Relaxed structures: P4mm BaTiO3(100) on I-42d ZnGeAs2(100)

4 cells of BaTiO3(100) on 1 of ZnGeAs2(100), with [011] along [010]; the film is strained by +0.2% and −1.8% in the plane and +2.0% along its normal. The learned potential PET-MAD placed the film on the substrate, for up to three pairs of terminations. DFT then relaxed up to 6 Å on each side of the interface, with the rest of the substrate held and the rest of the film rigid, and the same atoms of each slab alone.

The interface (32 As, 20 Ba, 16 Ge, 60 O, 20 Ti and 16 Zn atoms), relaxed in r2SCAN+rVV10:
164
Lattice="5.655 0 0 0 11.166 0 0 0 56" pbc="T T F"
Ge 5.215 6.124 6.737
Zn 0.009 0.007 8.242
As 1.708 1.556 8.382
As 4.008 9.549 8.54
As 4.843 4.76 8.653
As 0.979 6.553 8.7
Zn 0.159 2.689 9.919
Ge 2.759 0.016 9.96
Zn 2.913 5.554 10.005
Ge 5.576 8.371 10.04
As 4.245 1.413 11.372
As 1.444 4.167 11.413
As 1.402 9.747 11.423
As 4.203 6.988 11.483
Zn 0 0 12.83
Ge 2.828 2.792 12.83
Ge 0 5.583 12.83
Zn 2.828 8.374 12.83
As 1.417 1.396 14.243
As 4.241 4.187 14.24
As 1.41 6.979 14.243
As 4.241 9.77 14.247
Ge 2.828 0 15.657
Zn 0 2.792 15.657
Zn 2.828 5.583 15.657
Ge 0 8.374 15.657
As 4.238 1.396 17.071
As 1.414 4.187 17.075
As 4.245 6.979 17.071
As 1.414 9.77 17.067
Zn 0 0 18.485
Ge 2.828 2.792 18.485
Ge 0 5.583 18.485
Zn 2.828 8.374 18.485
As 1.417 1.396 19.898
As 4.241 4.187 19.895
As 1.41 6.979 19.898
As 4.241 9.77 19.902
Ge 2.828 0 21.312
Zn 0 2.792 21.312
Zn 2.828 5.583 21.312
Ge 0 8.374 21.312
As 4.238 1.396 22.726
As 1.414 4.187 22.73
As 4.245 6.979 22.726
As 1.414 9.77 22.722
Ge 2.833 2.799 24.139
Zn 2.806 8.351 24.132
Zn 0.007 0.008 24.155
Ge -0.001 5.581 24.167
As 1.44 1.403 25.546
As 4.237 9.738 25.493
As 4.217 4.185 25.565
As 1.409 6.99 25.56
Ge 2.841 11.111 26.933
Zn 0.018 2.79 26.981
Zn 2.799 5.589 27.037
Ge 5.585 8.345 26.987
As 1.209 9.95 28.337
As 4.374 1.198 28.387
As 4.426 6.787 28.412
As 1.177 4.378 28.456
Ge 2.734 2.78 29.123
Zn 2.783 8.332 29.183
O 2.894 2.841 30.885
O 2.867 8.449 31.114
O 2.871 0.051 31.204
O 0.036 2.823 31.188
O 2.832 5.648 31.188
O 0.035 8.446 31.203
O 0.099 0.067 31.274
Ti 4.543 1.448 31.281
Ti 1.449 4.516 31.259
O 0.045 5.692 31.292
Ti 4.454 7.165 31.28
Ti 1.577 9.988 31.316
O 4.298 1.51 33.138
O 1.521 4.243 33.142
Ba 1.555 1.556 33.175
Ba 4.314 4.311 33.151
Ba 1.537 7.133 33.197
O 4.301 7.102 33.16
O 1.534 9.85 33.168
Ba 4.353 9.892 33.203
O 0.121 0.082 35.168
O 2.916 0.077 35.193
O 0.084 2.865 35.185
O 2.945 2.867 35.192
Ti 1.509 4.39 35.248
O 0.107 5.653 35.164
O 2.906 5.659 35.184
O 0.084 8.45 35.192
O 2.942 8.454 35.203
Ti 4.345 1.605 35.262
Ti 4.341 7.18 35.257
Ti 1.521 9.978 35.267
Ba 1.506 1.548 37.247
O 4.346 1.496 37.15
O 1.518 4.288 37.15
Ba 4.333 4.34 37.247
Ba 1.506 7.131 37.247
O 4.346 7.08 37.15
O 1.518 9.871 37.15
Ba 4.333 9.923 37.247
O 0.122 0.057 39.222
O 2.919 0.073 39.223
O 2.949 2.849 39.222
O 0.092 2.865 39.223
O 0.122 5.64 39.222
O 2.919 5.656 39.223
O 0.092 8.448 39.223
O 2.949 8.431 39.222
Ti 4.328 1.611 39.331
Ti 1.5 4.403 39.331
Ti 4.328 7.194 39.331
Ti 1.5 9.986 39.331
O 4.346 1.496 41.205
O 1.518 4.288 41.205
O 4.346 7.08 41.205
O 1.518 9.871 41.205
Ba 1.506 1.548 41.302
Ba 4.333 4.34 41.302
Ba 1.506 7.131 41.302
Ba 4.333 9.923 41.302
O 0.122 0.057 43.276
O 2.919 0.073 43.277
O 2.949 2.849 43.276
O 0.092 2.865 43.277
O 0.122 5.64 43.276
O 2.919 5.656 43.277
O 0.092 8.448 43.277
O 2.949 8.431 43.276
Ti 4.328 1.611 43.385
Ti 1.5 4.403 43.385
Ti 4.328 7.194 43.385
Ti 1.5 9.986 43.385
Ba 1.509 1.543 45.304
O 4.345 1.511 45.287
O 1.517 4.303 45.287
Ba 4.336 4.335 45.304
Ba 1.509 7.126 45.304
O 4.345 7.094 45.287
O 1.517 9.886 45.287
Ba 4.336 9.918 45.304
O 0.106 0.123 47.357
O 2.923 0.12 47.357
Ti 4.343 1.549 47.401
O 0.095 2.912 47.357
O 2.933 2.914 47.357
Ti 1.515 4.34 47.401
O 0.106 5.706 47.357
O 2.923 5.703 47.357
Ti 4.343 7.132 47.401
O 0.095 8.495 47.357
O 2.933 8.497 47.357
Ti 1.515 9.923 47.401
Ba 1.51 1.533 49.246
Ba 4.338 4.324 49.246
Ba 1.51 7.116 49.246
Ba 4.338 9.907 49.246
O 4.345 1.52 49.279
O 1.517 4.311 49.279
O 4.345 7.103 49.279
O 1.517 9.894 49.279

The strained slab of P4mm BaTiO3(100) alone (20 Ba, 60 O and 20 Ti atoms), relaxed in r2SCAN+rVV10:
100
Lattice="5.655 0 0 0 11.166 0 0 0 32" pbc="T T F"
O 0.12 0.013 6.937
O 2.898 0.012 6.936
O 0.07 2.804 6.936
O 2.948 2.804 6.936
O 0.12 5.595 6.936
O 2.898 5.596 6.936
O 0.07 8.387 6.936
O 2.948 8.387 6.936
Ti 4.337 1.594 7.078
Ti 1.51 4.385 7.078
Ti 4.337 7.177 7.078
Ti 1.509 9.969 7.078
Ba 1.509 1.528 8.916
O 4.337 1.48 8.929
O 1.51 4.271 8.929
Ba 4.337 4.32 8.916
Ba 1.509 7.111 8.916
O 4.337 7.063 8.929
O 1.509 9.854 8.929
Ba 4.336 9.903 8.916
O 0.112 0.065 10.962
O 2.907 0.066 10.962
Ti 4.333 1.603 11.023
O 0.08 2.857 10.962
O 2.939 2.856 10.963
Ti 1.506 4.394 11.023
O 0.112 5.648 10.962
O 2.907 5.649 10.962
Ti 4.333 7.186 11.023
O 0.08 8.44 10.962
O 2.94 8.439 10.962
Ti 1.506 9.977 11.023
O 4.341 1.49 12.921
O 1.513 4.282 12.921
O 4.341 7.073 12.921
O 1.513 9.865 12.921
Ba 1.501 1.542 13.018
Ba 4.329 4.334 13.018
Ba 1.501 7.125 13.018
Ba 4.329 9.917 13.018
O 0.117 0.051 14.993
O 2.915 0.067 14.993
O 2.945 2.842 14.993
O 0.087 2.859 14.993
O 0.117 5.634 14.993
O 2.915 5.65 14.993
O 0.087 8.442 14.993
O 2.945 8.425 14.993
Ti 4.323 1.605 15.101
Ti 1.495 4.397 15.101
Ti 4.323 7.188 15.101
Ti 1.495 9.98 15.101
O 4.341 1.49 16.976
O 1.513 4.282 16.976
O 4.341 7.073 16.976
O 1.513 9.865 16.976
Ba 1.501 1.542 17.073
Ba 4.329 4.334 17.073
Ba 1.501 7.125 17.073
Ba 4.329 9.917 17.073
O 0.117 0.051 19.047
O 2.915 0.067 19.048
O 2.945 2.842 19.047
O 0.087 2.859 19.048
O 0.117 5.634 19.047
O 2.915 5.65 19.048
O 0.087 8.442 19.048
O 2.945 8.425 19.047
Ti 4.323 1.605 19.156
Ti 1.495 4.397 19.156
Ti 4.323 7.188 19.156
Ti 1.495 9.98 19.156
Ba 1.504 1.537 21.074
O 4.34 1.505 21.058
O 1.512 4.296 21.058
Ba 4.332 4.329 21.074
Ba 1.504 7.12 21.074
O 4.34 7.088 21.058
O 1.512 9.879 21.058
Ba 4.332 9.912 21.074
O 0.101 0.117 23.128
O 2.918 0.114 23.128
O 0.091 2.905 23.128
O 2.928 2.908 23.128
O 0.101 5.699 23.128
O 2.918 5.697 23.128
O 0.091 8.488 23.128
O 2.928 8.491 23.128
Ti 4.338 1.542 23.172
Ti 1.51 4.334 23.172
Ti 4.338 7.125 23.172
Ti 1.51 9.917 23.172
Ba 1.506 1.527 25.017
O 4.34 1.514 25.05
O 1.513 4.305 25.05
Ba 4.333 4.318 25.017
Ba 1.506 7.11 25.017
O 4.34 7.096 25.05
O 1.513 9.888 25.05
Ba 4.333 9.901 25.017

The interface (32 As, 20 Ba, 16 Ge, 60 O, 20 Ti and 16 Zn atoms), relaxed in r2SCAN+rVV10:
164
Lattice="5.655 0 0 0 11.166 0 0 0 56" pbc="T T F"
Ge 5.215 6.124 6.592
Zn 0.009 0.007 8.098
As 1.708 1.556 8.237
As 4.008 9.549 8.395
As 4.843 4.76 8.509
As 0.979 6.553 8.556
Ge 2.759 0.016 9.815
Zn 0.159 2.689 9.774
Zn 2.913 5.554 9.86
Ge 5.576 8.371 9.896
As 4.245 1.413 11.227
As 1.444 4.167 11.268
As 4.203 6.988 11.338
As 1.402 9.747 11.278
Zn 0 0 12.685
Ge 2.828 2.792 12.685
Ge 0 5.583 12.685
Zn 2.828 8.374 12.685
As 1.417 1.396 14.099
As 4.241 4.187 14.095
As 1.41 6.979 14.099
As 4.241 9.77 14.102
Ge 2.828 0 15.512
Zn 0 2.792 15.512
Zn 2.828 5.583 15.512
Ge 0 8.374 15.512
As 4.238 1.396 16.926
As 1.414 4.187 16.93
As 4.245 6.979 16.926
As 1.414 9.77 16.922
Zn 0 0 18.34
Ge 2.828 2.792 18.34
Ge 0 5.583 18.34
Zn 2.828 8.374 18.34
As 1.417 1.396 19.754
As 4.241 4.187 19.75
As 1.41 6.979 19.754
As 4.241 9.77 19.757
Ge 2.828 0 21.167
Zn 0 2.792 21.167
Zn 2.828 5.583 21.167
Ge 0 8.374 21.167
As 4.238 1.396 22.581
As 1.414 4.187 22.585
As 4.245 6.979 22.581
As 1.414 9.77 22.578
Zn 0.008 0.01 23.99
Ge 2.834 2.805 23.997
Ge 5.652 5.575 24.022
Zn 2.801 8.343 23.979
As 4.242 9.74 25.316
As 1.424 1.403 25.382
As 4.222 4.183 25.439
As 1.413 6.98 25.412
Ge 2.847 11.12 26.733
Zn 0.039 2.788 26.839
Ge 5.596 8.36 26.802
Zn 2.82 5.617 26.897
As 1.258 9.931 28.17
As 4.342 1.148 28.26
As 1.188 4.381 28.347
As 4.445 6.864 28.29
Ge 2.743 2.777 29.014
Zn 2.837 8.385 29.229
O 2.869 2.772 30.782
O 2.773 8.368 31.148
Ba 2.794 5.594 31.348
Ba 5.623 8.361 31.338
Ba 5.638 2.796 31.357
Ba 2.8 11.137 31.36
O 5.619 5.554 31.479
O 5.651 11.144 31.463
O 1.437 1.415 33.255
O 4.191 1.406 33.269
O 1.44 4.124 33.267
O 4.181 4.123 33.267
Ti 5.612 5.606 33.291
O 1.407 6.974 33.292
O 4.202 6.973 33.301
O 1.413 9.733 33.309
O 4.197 9.736 33.283
Ti 5.613 11.165 33.283
Ti 2.783 8.383 33.411
Ti 2.797 2.793 33.522
O 2.803 2.768 35.332
O 5.631 5.54 35.344
O 2.802 8.356 35.29
O 5.633 11.154 35.334
Ba 5.625 2.797 35.364
Ba 2.793 5.612 35.36
Ba 5.62 8.382 35.352
Ba 2.793 11.148 35.36
O 1.374 1.346 37.327
O 4.232 1.329 37.327
O 1.404 4.121 37.327
O 4.202 4.137 37.327
O 1.374 6.929 37.327
O 4.232 6.912 37.327
O 1.404 9.704 37.327
O 4.202 9.72 37.327
Ti 5.61 0.092 37.435
Ti 2.783 2.884 37.435
Ti 5.61 5.675 37.435
Ti 2.783 8.467 37.435
O 2.801 2.769 39.309
O 5.628 5.561 39.309
O 2.801 8.352 39.309
O 5.628 11.143 39.309
Ba 2.789 0.029 39.407
Ba 5.616 2.821 39.407
Ba 2.789 5.612 39.407
Ba 5.616 8.404 39.407
O 1.374 1.346 41.382
O 4.232 1.329 41.381
O 1.404 4.121 41.381
O 4.202 4.137 41.382
O 1.374 6.929 41.382
O 4.232 6.912 41.381
O 1.404 9.704 41.381
O 4.202 9.72 41.382
Ti 5.61 0.092 41.49
Ti 2.783 2.884 41.49
Ti 5.61 5.675 41.49
Ti 2.783 8.467 41.49
O 2.801 2.769 43.364
O 5.628 5.561 43.364
O 2.801 8.352 43.364
O 5.628 11.143 43.364
Ba 2.789 0.029 43.461
Ba 5.616 2.821 43.461
Ba 2.789 5.612 43.461
Ba 5.616 8.404 43.461
Ti 5.62 0.083 45.441
O 4.23 1.35 45.407
O 1.36 1.352 45.408
Ti 2.792 2.875 45.441
O 1.403 4.141 45.407
O 4.188 4.143 45.408
Ti 5.62 5.666 45.441
O 1.36 6.935 45.408
O 4.23 6.933 45.407
Ti 2.792 8.458 45.441
O 1.403 9.724 45.407
O 4.188 9.726 45.408
O 2.795 2.77 47.404
O 5.622 5.561 47.404
O 2.795 8.353 47.404
O 5.622 11.144 47.404
Ba 2.793 0.029 47.491
Ba 5.62 2.82 47.491
Ba 2.793 5.612 47.491
Ba 5.62 8.403 47.491
Ti 5.62 0.119 49.316
Ti 2.793 2.911 49.316
Ti 5.62 5.702 49.316
Ti 2.793 8.494 49.316
O 1.345 1.296 49.426
O 4.241 1.296 49.426
O 1.413 4.088 49.426
O 4.172 4.088 49.426
O 1.345 6.879 49.426
O 4.241 6.879 49.426
O 1.413 9.671 49.426
O 4.172 9.671 49.426

The strained slab of P4mm BaTiO3(100) alone (20 Ba, 60 O and 20 Ti atoms), relaxed in r2SCAN+rVV10:
100
Lattice="5.655 0 0 0 11.166 0 0 0 32" pbc="T T F"
O 2.797 2.77 7
Ba 5.622 2.78 7.035
Ba 2.795 5.572 7.035
O 5.624 5.561 7
O 2.797 8.353 7
Ba 5.622 8.363 7.035
O 5.624 11.144 7
Ba 2.795 11.154 7.035
O 1.38 1.375 8.919
O 4.213 1.374 8.919
Ti 2.793 2.789 8.919
O 1.386 4.165 8.919
O 4.207 4.167 8.919
Ti 5.62 5.581 8.919
O 1.38 6.958 8.919
O 4.213 6.957 8.919
Ti 2.793 8.372 8.92
O 1.386 9.748 8.919
O 4.207 9.75 8.919
Ti 5.62 11.164 8.92
O 2.799 2.763 10.943
O 5.626 5.554 10.942
O 2.799 8.345 10.942
O 5.626 11.137 10.942
Ba 2.792 0.002 10.953
Ba 5.62 2.793 10.953
Ba 2.792 5.584 10.953
Ba 5.62 8.376 10.953
O 1.371 1.342 12.908
O 4.229 1.325 12.907
O 1.401 4.117 12.907
O 4.198 4.133 12.908
O 1.371 6.925 12.908
O 4.229 6.908 12.907
O 1.401 9.7 12.907
O 4.198 9.716 12.908
Ti 5.607 0.088 13.015
Ti 2.779 2.88 13.015
Ti 5.607 5.671 13.015
Ti 2.779 8.463 13.015
O 2.797 2.765 14.89
O 5.625 5.556 14.89
O 2.797 8.348 14.89
O 5.625 11.139 14.89
Ba 2.785 0.025 14.987
Ba 5.613 2.817 14.987
Ba 2.785 5.608 14.987
Ba 5.613 8.4 14.987
O 1.371 1.342 16.962
O 4.229 1.325 16.962
O 1.401 4.117 16.962
O 4.198 4.133 16.962
O 1.371 6.925 16.962
O 4.229 6.908 16.962
O 1.401 9.7 16.962
O 4.198 9.716 16.962
Ti 5.607 0.088 17.07
Ti 2.779 2.88 17.07
Ti 5.607 5.671 17.07
Ti 2.779 8.463 17.07
O 2.797 2.765 18.944
O 5.625 5.556 18.944
O 2.797 8.348 18.944
O 5.625 11.139 18.944
Ba 2.785 0.025 19.041
Ba 5.613 2.817 19.041
Ba 2.785 5.608 19.041
Ba 5.613 8.4 19.041
Ti 5.617 0.079 21.021
O 1.357 1.348 20.988
O 4.227 1.346 20.987
Ti 2.789 2.871 21.021
O 1.399 4.137 20.987
O 4.184 4.139 20.988
Ti 5.617 5.662 21.021
O 1.357 6.931 20.988
O 4.227 6.929 20.987
Ti 2.789 8.454 21.021
O 1.399 9.72 20.987
O 4.184 9.722 20.988
O 2.791 2.766 22.984
O 5.619 5.557 22.984
O 2.791 8.349 22.984
O 5.619 11.14 22.984
Ba 2.789 0.024 23.071
Ba 5.617 2.816 23.071
Ba 2.789 5.607 23.071
Ba 5.617 8.399 23.071
Ti 5.617 0.115 24.896
Ti 2.789 2.907 24.896
Ti 5.617 5.698 24.896
Ti 2.789 8.49 24.896
O 1.341 1.292 25.006
O 4.237 1.292 25.006
O 1.41 4.083 25.006
O 4.168 4.084 25.006
O 1.341 6.875 25.006
O 4.237 6.875 25.006
O 1.41 9.666 25.006
O 4.168 9.667 25.006

The interface (32 As, 20 Ba, 16 Ge, 60 O, 20 Ti and 16 Zn atoms), relaxed in r2SCAN+rVV10:
164
Lattice="5.655 0 0 0 11.166 0 0 0 56" pbc="T T F"
As 1.062 0.611 6.776
As 4.942 9.987 6.879
Ge 0.466 8.264 8.349
Ge 2.905 10.941 8.273
Zn 0.352 2.243 8.432
Zn 2.192 6.415 8.627
As 4.122 1.42 9.636
As 1.391 4.216 9.559
As 4.322 7.1 9.613
As 1.526 9.775 9.906
Ge 5.593 5.573 11.041
Zn 5.608 0.058 11.075
Ge 2.806 2.842 11.075
Zn 2.9 8.329 11.168
As 1.417 1.396 12.507
As 4.241 4.187 12.504
As 1.41 6.979 12.507
As 4.241 9.77 12.511
Ge 2.828 0 13.921
Zn 0 2.792 13.921
Zn 2.828 5.583 13.921
Ge 0 8.374 13.921
As 4.238 1.396 15.335
As 1.414 4.187 15.338
As 4.245 6.979 15.335
As 1.414 9.77 15.331
Zn 0 0 16.749
Ge 2.828 2.792 16.749
Ge 0 5.583 16.749
Zn 2.828 8.374 16.749
As 1.417 1.396 18.162
As 4.241 4.187 18.159
As 1.41 6.979 18.162
As 4.241 9.77 18.166
Ge 2.828 0 19.576
Zn 0 2.792 19.576
Zn 2.828 5.583 19.576
Ge 0 8.374 19.576
As 4.238 1.396 20.99
As 1.414 4.187 20.994
As 4.245 6.979 20.99
As 1.414 9.77 20.986
Zn 0 0 22.404
Ge 2.828 2.792 22.404
Ge 0 5.583 22.404
Zn 2.828 8.374 22.404
As 1.425 1.377 23.832
As 4.236 4.187 23.802
As 1.415 6.984 23.825
As 4.268 9.744 23.811
Zn 5.643 2.814 25.217
Zn 2.81 5.569 25.221
Ge 2.895 11.142 25.214
Ge 0.029 8.393 25.263
As 1.425 4.152 26.632
As 4.32 6.899 26.628
As 4.139 1.468 26.653
As 1.479 9.809 26.712
Zn 0.466 0.618 27.732
Zn 2.753 8.092 27.917
Ge 2.289 2.363 28.087
Ge 5.582 5.389 28.081
As 4.293 3.468 29.159
As 0.899 7.299 29.235
O 3.981 4.023 30.888
O 1.211 4.009 31.04
O 1.25 6.785 30.976
O 3.926 9.612 31.017
O 1.233 1.215 31.096
O 4.012 1.196 31.123
O 4.011 6.786 31.056
O 1.106 9.643 31.111
Ti 0.058 2.609 31.194
Ti 2.733 5.527 31.207
Ti 5.359 8.493 31.197
Ti 2.712 11.119 31.262
O 2.668 5.441 33.001
Ba 2.712 2.688 33.132
O 5.474 2.69 33.055
Ba 5.502 5.49 33.088
O 5.419 8.243 33.056
Ba 2.601 8.284 33.116
O 2.655 11.03 33.077
Ba 5.491 11.086 33.166
O 1.256 1.266 35.103
O 4.056 1.262 35.116
O 1.242 4.054 35.101
O 4.083 4.066 35.098
O 1.247 6.827 35.08
O 4.046 6.839 35.105
O 1.218 9.631 35.108
O 4.062 9.632 35.114
Ti 5.496 2.753 35.214
Ti 2.659 5.533 35.244
Ti 5.463 8.325 35.211
Ti 2.658 11.117 35.237
O 5.485 2.671 37.086
O 2.658 5.463 37.086
O 5.485 8.254 37.086
O 2.658 11.046 37.086
Ba 2.646 2.723 37.183
Ba 5.473 5.515 37.183
Ba 2.646 8.306 37.183
Ba 5.473 11.098 37.183
O 1.261 1.232 39.157
O 4.059 1.248 39.158
O 1.231 4.04 39.158
O 4.089 4.023 39.157
O 1.261 6.815 39.157
O 4.059 6.831 39.158
O 1.231 9.623 39.158
O 4.089 9.606 39.157
Ti 5.467 2.786 39.266
Ti 2.64 5.577 39.266
Ti 5.467 8.369 39.266
Ti 2.64 11.161 39.266
O 5.485 2.671 41.14
O 2.658 5.463 41.14
O 5.485 8.254 41.14
O 2.658 11.046 41.14
Ba 2.646 2.723 41.237
Ba 5.473 5.515 41.237
Ba 2.646 8.306 41.237
Ba 5.473 11.098 41.237
O 1.261 1.232 43.212
O 4.059 1.248 43.212
O 1.231 4.04 43.212
O 4.089 4.023 43.212
O 1.261 6.815 43.212
O 4.059 6.831 43.212
O 1.231 9.623 43.212
O 4.089 9.606 43.212
Ti 5.467 2.786 43.32
Ti 2.64 5.577 43.32
Ti 5.467 8.369 43.32
Ti 2.64 11.161 43.32
Ba 2.648 2.718 45.239
O 5.484 2.686 45.222
O 2.657 5.477 45.222
Ba 5.476 5.51 45.239
Ba 2.648 8.301 45.239
O 5.484 8.269 45.222
O 2.657 11.06 45.222
Ba 5.476 11.092 45.239
O 1.245 1.297 47.292
O 4.062 1.295 47.292
Ti 5.482 2.723 47.337
O 1.235 4.086 47.292
O 4.073 4.089 47.292
Ti 2.655 5.515 47.337
O 1.245 6.88 47.292
O 4.062 6.878 47.292
Ti 5.482 8.306 47.337
O 1.235 9.669 47.292
O 4.073 9.672 47.292
Ti 2.655 11.098 47.337
Ba 2.65 2.708 49.181
O 5.484 2.694 49.214
O 2.657 5.486 49.214
Ba 5.477 5.499 49.181
Ba 2.65 8.291 49.181
O 5.484 8.277 49.214
O 2.657 11.069 49.214
Ba 5.477 11.082 49.181
